Relaxed surfaces of BiGaSn2O8 (Immm)

Miller indices refer to the conventional cell with roughly a = 6.4 Å, b = 6.7 Å, c = 6.7 Å. A slab's termination, or an adsorbate's site, needn't be the most stable one. Unless it was free, the lattice is the bulk crystal's, which may come from another functional.

A (001) slab with H added as an adsorbate (3 Bi, 3 Ga, 1 H, 24 O and 6 Sn atoms, net moment 1 μB), relaxed in r2SCAN with the first 12 atoms held:
37
Lattice="6.3482 0 0 0 6.7288 0 0 0 23.8698" pbc="T T F"
O 3.17 0.003 5.992
O 6.344 6.727 6.04
Sn 1.614 0.002 7.212
O 1.476 2.114 7.162
O 4.861 2.114 7.155
O 1.478 4.617 7.155
O 4.861 4.616 7.162
Sn 4.726 6.728 7.212
Bi 3.169 3.364 7.316
Ga 6.343 3.366 7.494
O 6.343 0.001 8.613
O 3.169 0.002 8.656
O 3.169 3.368 9.379
O 6.344 3.368 9.38
Ga 3.169 0.001 10.647
Bi 6.344 0.005 10.667
O 1.67 1.309 10.705
O 4.672 1.314 10.705
Sn 1.578 3.363 10.718
Sn 4.761 3.371 10.718
O 1.665 5.42 10.713
O 4.671 5.425 10.713
O 3.17 3.364 12.025
O 6.343 3.361 11.99
O 6.344 0.011 12.721
O 3.168 0.007 12.874
Ga 6.343 3.368 13.873
Sn 1.533 0.021 14.124
O 4.925 4.658 14.142
Sn 4.805 6.719 14.121
O 1.416 2.083 14.164
O 4.917 2.066 14.229
Bi 3.169 3.373 14.156
O 1.419 4.673 14.208
O 6.341 0.004 15.397
O 3.172 6.715 15.463
H 3.182 0.054 16.42

A (001) slab with H added as an adsorbate (3 Bi, 3 Ga, 1 H, 24 O and 6 Sn atoms), relaxed in r2SCAN with the first 12 atoms held:
37
Lattice="6.3482 0 0 0 6.7288 0 0 0 23.8698" pbc="T T F"
O 3.17 0.003 5.992
O 6.344 6.727 6.04
Sn 1.614 0.002 7.212
O 1.476 2.114 7.162
O 4.861 2.114 7.155
O 1.478 4.617 7.155
O 4.861 4.616 7.162
Sn 4.726 6.728 7.212
Bi 3.169 3.364 7.316
Ga 6.343 3.366 7.494
O 6.343 0.001 8.613
O 3.169 0.002 8.656
O 3.169 3.372 9.38
O 6.344 3.374 9.369
Ga 3.169 0.009 10.655
Bi 6.343 0.005 10.676
O 1.646 1.321 10.682
O 4.693 1.321 10.68
Sn 1.574 3.369 10.702
Sn 4.764 3.368 10.701
O 1.646 5.417 10.701
O 4.692 5.417 10.702
O 3.17 3.357 12.029
O 6.343 3.35 11.976
O 3.169 0.033 12.669
O 6.343 0.035 12.784
Ga 6.344 3.386 13.84
Sn 1.628 0.013 14.08
Sn 4.711 0.016 14.08
O 1.404 4.673 14.149
O 4.935 4.674 14.15
O 1.394 2.096 14.236
O 4.945 2.097 14.239
Bi 3.17 3.389 14.153
O 3.169 0.005 15.334
O 6.343 6.701 15.448
H 6.341 0.777 15.978

A (001) slab (3 Bi, 3 Ga, 24 O and 6 Sn atoms), relaxed in r2SCAN with the first 12 atoms held:
36
Lattice="6.3482 0 0 0 6.7288 0 0 0 23.8698" pbc="T T F"
O 3.17 0.003 5.992
O 6.344 6.727 6.04
Sn 1.614 0.002 7.212
O 1.476 2.114 7.162
O 4.861 2.114 7.155
O 1.478 4.617 7.155
O 4.861 4.616 7.162
Sn 4.726 6.728 7.212
Bi 3.169 3.364 7.316
Ga 6.343 3.366 7.494
O 6.343 0.001 8.613
O 3.169 0.002 8.656
O 3.169 3.367 9.374
O 6.343 3.368 9.366
Ga 3.169 0.004 10.684
Bi 6.343 0.003 10.683
O 1.653 1.327 10.68
O 4.685 1.327 10.68
Sn 1.566 3.367 10.683
Sn 4.773 3.367 10.683
O 1.653 5.407 10.686
O 4.686 5.407 10.686
O 3.169 3.364 11.992
O 6.343 3.363 12
O 3.169 0.007 12.711
O 6.343 0.007 12.753
Ga 6.343 3.366 13.872
Bi 3.169 3.367 14.05
Sn 1.613 0.003 14.154
Sn 4.725 0.001 14.154
O 1.477 2.116 14.211
O 4.86 2.116 14.218
O 1.477 4.618 14.204
O 4.861 4.618 14.197
O 6.343 0.003 15.326
O 3.169 6.725 15.374
